Relaxed structures from a DFT study of N on O's site next to a vacancy of In in In2O3 (Ia-3)

They can include metastable forms, forms that only their symmetry keeps from distorting, and reference structures, such as a clean host or a free molecule. Many lattices were held, and may come from another functional. Learned potentials proposed many of the starting structures, and made any amorphous part.

A supercell with the defect (31 In, 1 N and 47 O atoms, charge +4), relaxed in r2SCAN:
79
Lattice="0 10.157 0 0 0 -10.157 -10.157 0 0" pbc="T T T"
In -2.544 2.174 -10.141
In -4.946 4.992 -10.104
In -2.542 7.328 -10.142
In -10.142 0.087 -9.989
In -4.991 10.148 -9.994
O -6.501 1.378 -9.227
O -1.494 8.895 -9.187
O -3.578 3.73 -9.145
O -0.941 1.534 -8.795
O -9.131 3.844 -8.828
O -1.206 6.11 -8.775
O -4.059 6.49 -8.829
O -5.954 8.798 -8.779
O -3.692 1.021 -8.679
O -6.379 4.154 -8.744
O -8.904 9.12 -8.737
In -5.062 2.535 -7.925
In -0.049 7.721 -7.919
In -7.3 10.063 -7.697
In -2.199 0.055 -7.554
In -2.852 5.104 -7.598
In -7.839 4.97 -7.468
In -10.131 2.558 -7.255
In -5.078 7.636 -7.288
O -9.117 6.485 -6.594
O -8.81 0.924 -6.527
O -1.33 4.116 -6.548
O -3.729 9.199 -6.505
O -6.05 1.385 -6.45
O -4.099 3.659 -6.409
O -6.388 6.05 -6.413
O -0.963 8.748 -6.359
O -3.667 6.428 -6.056
O -1.403 1.359 -6.027
O -8.726 3.699 -6.025
O -6.536 8.813 -6.001
In -0.038 5.068 -5.162
In -5.061 0.016 -5.12
In -0.012 0.018 -5.064
In -7.582 2.127 -5.149
In -2.553 2.874 -5.092
In -5.049 5.063 -5.068
In -7.611 7.295 -5.065
In -2.554 7.975 -5.116
O -6.483 3.65 -4.159
O -1.474 6.386 -4.171
O -3.651 1.345 -4.085
O -8.753 8.786 -3.893
O -9.185 1.461 -3.784
O -0.976 3.651 -3.774
O -8.853 6.021 -3.764
O -4.092 8.748 -3.785
O -6.357 0.919 -3.585
O -3.762 4.114 -3.638
O -6.124 6.428 -3.567
O -1.332 9.178 -3.613
In -0.095 7.529 -2.994
In -5.053 2.545 -2.854
In -7.403 4.889 -2.716
In -7.977 0.135 -2.622
In -2.206 5.048 -2.592
In -2.887 0.022 -2.537
In -4.857 7.516 -2.349
In -0.075 2.486 -2.246
O -6.74 8.663 -1.512
O -1.312 0.907 -1.373
O -6.075 3.827 -1.356
O -8.869 4.041 -1.439
O -3.75 6.017 -1.395
O -0.97 6.524 -1.368
O -4.155 1.398 -1.291
O -8.717 1.217 -0.985
O -1.495 3.7 -1.034
N -7.551 7.764 -1.046
O -8.754 8.021 -1.015
O -3.769 8.798 -1.014
O -7.091 6.666 -0.708
In -0.136 4.969 -0.057
In -7.602 2.905 -0.007

A supercell with the defect (31 In, 1 N and 47 O atoms, charge +4), relaxed in HSE06:
79
Lattice="0 10.157 0 0 0 -10.157 -10.157 0 0" pbc="T T T"
In -2.538 2.176 -10.137
In -4.934 4.98 -10.099
In -2.54 7.329 -10.142
In -4.976 0.004 -9.981
In -10.139 0.101 -9.978
O -6.496 1.387 -9.221
O -1.494 8.896 -9.182
O -3.574 3.727 -9.138
O -0.943 1.536 -8.792
O -9.121 3.855 -8.842
O -1.198 6.116 -8.791
O -4.052 6.483 -8.83
O -5.929 8.83 -8.752
O -3.684 1.031 -8.671
O -6.373 4.153 -8.738
O -8.917 9.143 -8.711
In -5.062 2.533 -7.917
In -0.052 7.728 -7.915
In -7.298 10.067 -7.687
In -2.204 0.049 -7.551
In -2.846 5.101 -7.598
In -7.836 4.968 -7.468
In -10.131 2.557 -7.258
In -5.074 7.634 -7.285
O -1.326 4.11 -6.552
O -9.115 6.479 -6.608
O -8.811 0.934 -6.521
O -3.73 9.192 -6.495
O -6.051 1.38 -6.441
O -4.088 3.655 -6.407
O -6.388 6.049 -6.405
O -0.973 8.749 -6.358
O -3.667 6.423 -6.063
O -1.405 1.356 -6.035
O -8.725 3.697 -6.039
O -6.535 8.806 -5.995
In -7.583 2.128 -5.151
In -0.038 5.059 -5.168
In -5.062 0.009 -5.112
In -0.019 0.02 -5.068
In -2.553 2.865 -5.09
In -5.046 5.055 -5.071
In -7.61 7.291 -5.067
In -2.557 7.971 -5.118
O -6.48 3.642 -4.157
O -1.476 6.377 -4.179
O -3.649 1.338 -4.075
O -8.765 8.786 -3.899
O -9.186 1.464 -3.788
O -0.985 3.647 -3.776
O -8.849 6.02 -3.78
O -4.081 8.742 -3.78
O -6.359 0.92 -3.582
O -3.764 4.105 -3.637
O -6.12 6.416 -3.557
O -1.334 9.171 -3.613
In -0.104 7.519 -3.014
In -5.05 2.538 -2.852
In -7.401 4.879 -2.727
In -7.985 0.137 -2.638
In -2.21 5.043 -2.595
In -2.882 0.019 -2.53
In -4.851 7.514 -2.352
In -0.073 2.486 -2.247
O -6.749 8.649 -1.534
O -1.308 0.914 -1.367
O -6.076 3.829 -1.354
O -8.865 4.037 -1.45
O -3.754 6.021 -1.392
O -0.974 6.519 -1.381
O -4.143 1.397 -1.287
O -8.713 1.212 -0.995
O -1.493 3.7 -1.038
N -7.57 7.792 -1.049
O -8.759 8.078 -1.035
O -3.776 8.799 -1.012
O -7.145 6.707 -0.675
In -0.138 4.966 -0.069
In -7.594 2.908 -0.008

A supercell with the defect (31 In, 1 N and 47 O atoms, charge +4), relaxed in PBEsol:
79
Lattice="0 10.157 0 0 0 -10.157 -10.157 0 0" pbc="T T T"
In -2.544 2.171 -10.14
In -4.942 4.99 -10.105
In -2.539 7.325 -10.141
In -10.138 0.092 -9.985
In -4.987 10.146 -9.987
O -6.5 1.377 -9.223
O -1.49 8.894 -9.185
O -3.581 3.726 -9.141
O -0.946 1.531 -8.791
O -9.129 3.843 -8.827
O -1.207 6.11 -8.778
O -4.059 6.487 -8.829
O -5.965 8.797 -8.783
O -3.692 1.023 -8.675
O -6.381 4.154 -8.748
O -8.902 9.121 -8.738
In -5.065 2.537 -7.925
In -0.05 7.724 -7.918
In -7.3 10.066 -7.693
In -2.197 0.055 -7.552
In -2.851 5.104 -7.598
In -7.841 4.97 -7.468
In -10.13 2.557 -7.254
In -5.078 7.64 -7.289
O -9.119 6.483 -6.594
O -8.811 0.926 -6.524
O -6.052 1.381 -6.45
O -1.331 4.111 -6.546
O -3.731 9.198 -6.502
O -4.095 3.663 -6.411
O -6.388 6.056 -6.416
O -0.969 8.753 -6.359
O -3.669 6.431 -6.06
O -1.399 1.36 -6.027
O -8.725 3.7 -6.026
O -6.533 8.813 -6.003
In -0.037 5.068 -5.163
In -5.06 0.016 -5.117
In -0.013 0.018 -5.061
In -7.582 2.126 -5.146
In -2.552 2.873 -5.09
In -5.047 5.064 -5.069
In -7.611 7.295 -5.066
In -2.555 7.976 -5.115
O -6.478 3.65 -4.16
O -1.473 6.384 -4.175
O -3.652 1.344 -4.08
O -8.759 8.789 -3.902
O -9.183 1.463 -3.783
O -0.975 3.653 -3.772
O -8.849 6.025 -3.765
O -4.085 8.752 -3.781
O -6.358 0.923 -3.589
O -3.759 4.11 -3.64
O -6.12 6.423 -3.572
O -1.334 9.175 -3.611
In -0.095 7.528 -2.994
In -5.052 2.543 -2.854
In -7.399 4.889 -2.715
In -7.977 0.132 -2.623
In -2.202 5.047 -2.593
In -2.887 0.02 -2.531
In -4.856 7.515 -2.349
In -0.071 2.485 -2.241
O -6.735 8.652 -1.537
O -1.31 0.907 -1.367
O -6.073 3.825 -1.357
O -8.866 4.04 -1.437
O -3.745 6.018 -1.393
O -0.969 6.518 -1.368
O -4.154 1.39 -1.29
N -7.568 7.771 -1.059
O -8.716 1.22 -0.988
O -1.493 3.698 -1.034
O -8.77 8.067 -1.022
O -3.77 8.796 -1.01
O -7.135 6.663 -0.711
In -0.134 4.967 -0.058
In -7.598 2.906 -0.007

A supercell with the defect (31 In, 1 N and 47 O atoms, charge +4), relaxed in RPBE:
79
Lattice="0 10.157 0 0 0 -10.157 -10.157 0 0" pbc="T T T"
In -2.544 2.169 -10.144
In -4.955 5.009 -10.114
In -2.544 7.332 -10.148
In -10.128 0.078 -9.999
In -5.006 10.138 -9.994
O -6.514 1.371 -9.23
O -3.575 3.738 -9.156
O -1.497 8.902 -9.199
O -0.93 1.54 -8.807
O -9.132 3.848 -8.834
O -1.204 6.109 -8.769
O -4.066 6.507 -8.84
O -5.996 8.758 -8.818
O -8.879 9.096 -8.764
O -3.699 1.016 -8.673
O -6.38 4.166 -8.749
In -5.065 2.545 -7.938
In -0.041 7.722 -7.935
In -7.301 10.06 -7.704
In -2.185 0.06 -7.559
In -2.853 5.111 -7.607
In -7.845 4.996 -7.49
In -10.119 2.562 -7.261
In -5.085 7.644 -7.298
O -1.323 4.119 -6.566
O -9.116 6.501 -6.592
O -8.813 0.917 -6.545
O -6.046 1.391 -6.456
O -3.732 9.202 -6.526
O -4.1 3.659 -6.413
O -6.384 6.063 -6.428
O -0.95 8.743 -6.36
O -3.662 6.431 -6.061
O -1.398 1.36 -6.024
O -8.708 3.711 -6.027
O -6.545 8.829 -6.002
In -7.577 2.12 -5.152
In -0.035 5.076 -5.172
In -5.052 0.023 -5.127
In -0.002 0.02 -5.059
In -2.549 2.882 -5.098
In -5.048 5.069 -5.072
In -7.613 7.302 -5.065
In -2.552 7.981 -5.123
O -6.479 3.648 -4.172
O -1.479 6.388 -4.179
O -3.636 1.346 -4.09
O -8.743 8.794 -3.897
O -9.166 1.469 -3.781
O -0.964 3.647 -3.783
O -8.86 6.027 -3.752
O -4.096 8.744 -3.793
O -6.332 0.902 -3.563
O -3.762 4.12 -3.633
O -6.133 6.431 -3.569
O -1.329 9.189 -3.605
In -0.096 7.543 -2.989
In -5.048 2.548 -2.852
In -7.405 4.882 -2.724
In -7.957 0.12 -2.605
In -2.197 5.053 -2.596
In -2.894 0.024 -2.534
In -4.87 7.521 -2.347
In -0.072 2.483 -2.244
O -6.764 8.602 -1.48
O -1.3 0.894 -1.381
O -6.074 3.822 -1.361
O -8.874 4.049 -1.446
O -3.753 6.018 -1.408
O -0.972 6.54 -1.362
O -4.165 1.4 -1.284
O -8.696 1.215 -0.978
O -1.499 3.706 -1.033
N -7.597 7.723 -0.973
O -8.809 8.002 -0.969
O -3.773 8.803 -1.015
O -7.159 6.633 -0.557
In -0.127 4.986 -0.061
In -7.602 2.91 -0.012
